Relaxed point defects in Zn8Li16Al16Se37S2 (P1)

Each is one defect in a periodic cell, named by the atoms that it adds and removes. Nearby atoms may have rearranged, and its site needn't be the most stable one. Unless it was free, the lattice is the bulk crystal's, which may come from another functional.

One Zn vacancy (Al16Li16S2Se37Zn7), relaxed in r2SCAN+rVV10:
78
Lattice="0.0615 0.1189 -10.9223 0.2685 -12.5105 -21.8311 -12.7434 0.2431 -21.8349" pbc="T T T"
Se -10.542 -11.788 -47.865
Al -11.166 -9.955 -46.533
Zn -8.168 -11.026 -44.299
Se -11.903 -7.975 -42.496
Zn -11.456 -9.549 -40.766
Se -9.283 -9.265 -39.717
Se -10.652 -5.591 -39.699
Li -8.65 -11.353 -38.296
Al -9.986 -7.425 -38.263
S -8.201 -6.778 -37.062
Se -6.565 -10.751 -37.019
Se -11.843 -8.205 -37.035
Li -7.383 -8.672 -35.762
Se -9.343 -9.35 -34.364
Se -10.616 -5.558 -34.332
Se -4.163 -12.089 -34.246
Se -5.424 -8.121 -34.24
Se -12.041 -1.752 -34.154
Al -11.313 -3.678 -32.997
Li -9.907 -7.476 -32.915
Al -6.093 -6.266 -32.9
Li -4.866 -10.142 -32.818
Se -9.427 -3.082 -31.698
Se -2.798 -9.508 -31.533
Se -7.926 -6.969 -31.52
Se -6.899 -10.811 -31.448
Al -2.176 -11.445 -30.305
Li -8.744 -4.986 -30.252
Al -7.384 -8.878 -30.222
Li -3.628 -7.474 -30.244
Zn -9.983 -1.756 -29.857
Se -4.032 -12.027 -28.823
Se -0.339 -10.939 -28.833
Se -5.551 -8.361 -28.782
Se -6.772 -4.363 -28.837
Se -12.065 -1.922 -28.797
Li -1.058 -8.87 -27.515
Al -7.456 -2.513 -27.51
Al -4.784 -10.188 -27.427
Li -6.21 -6.361 -27.367
Zn -11.42 -3.749 -27.362
Zn -12.619 -0.064 -27.352
Se -4.167 -5.815 -26.059
Se -9.312 -3.235 -26.094
Se -2.969 -9.536 -26.046
Al -3.609 -7.651 -24.704
Al -8.783 -5.18 -24.747
Li -4.883 -3.895 -24.715
Li -10.18 -1.246 -24.692
Li -2.182 -11.466 -24.594
Se -8.096 -0.614 -23.494
Se -6.903 -4.605 -23.398
Se -1.734 -7.136 -23.298
Se -0.163 -10.872 -23.217
Li -7.49 -2.544 -22.068
Al -1.042 -9.042 -22.046
Li -2.463 -5.169 -21.896
Se -5.506 -2.02 -20.677
S -4.469 -5.686 -20.625
Al -4.975 -3.893 -19.316
Li -6.287 -0.146 -19.252
Al 0.156 -6.354 -19.243
Se -1.681 -7.002 -17.969
Se -3.082 -3.331 -17.97
Se -8.241 -0.791 -17.848
Zn -3.633 -1.425 -16.572
Zn -2.381 -5.198 -16.514
Se -5.638 -2.012 -15.203
Se -0.51 -4.514 -15.083
Se -1.782 -0.802 -15.12
Li 0.134 -6.533 -13.792
Al -6.263 -0.126 -13.824
Al -1.102 -2.637 -13.71
Se -3.013 -3.28 -12.414
Al -3.693 -1.425 -11.071
Se -1.802 -0.708 -9.85
Se -0.385 -4.683 -9.78
Li -1.214 -2.702 -8.479
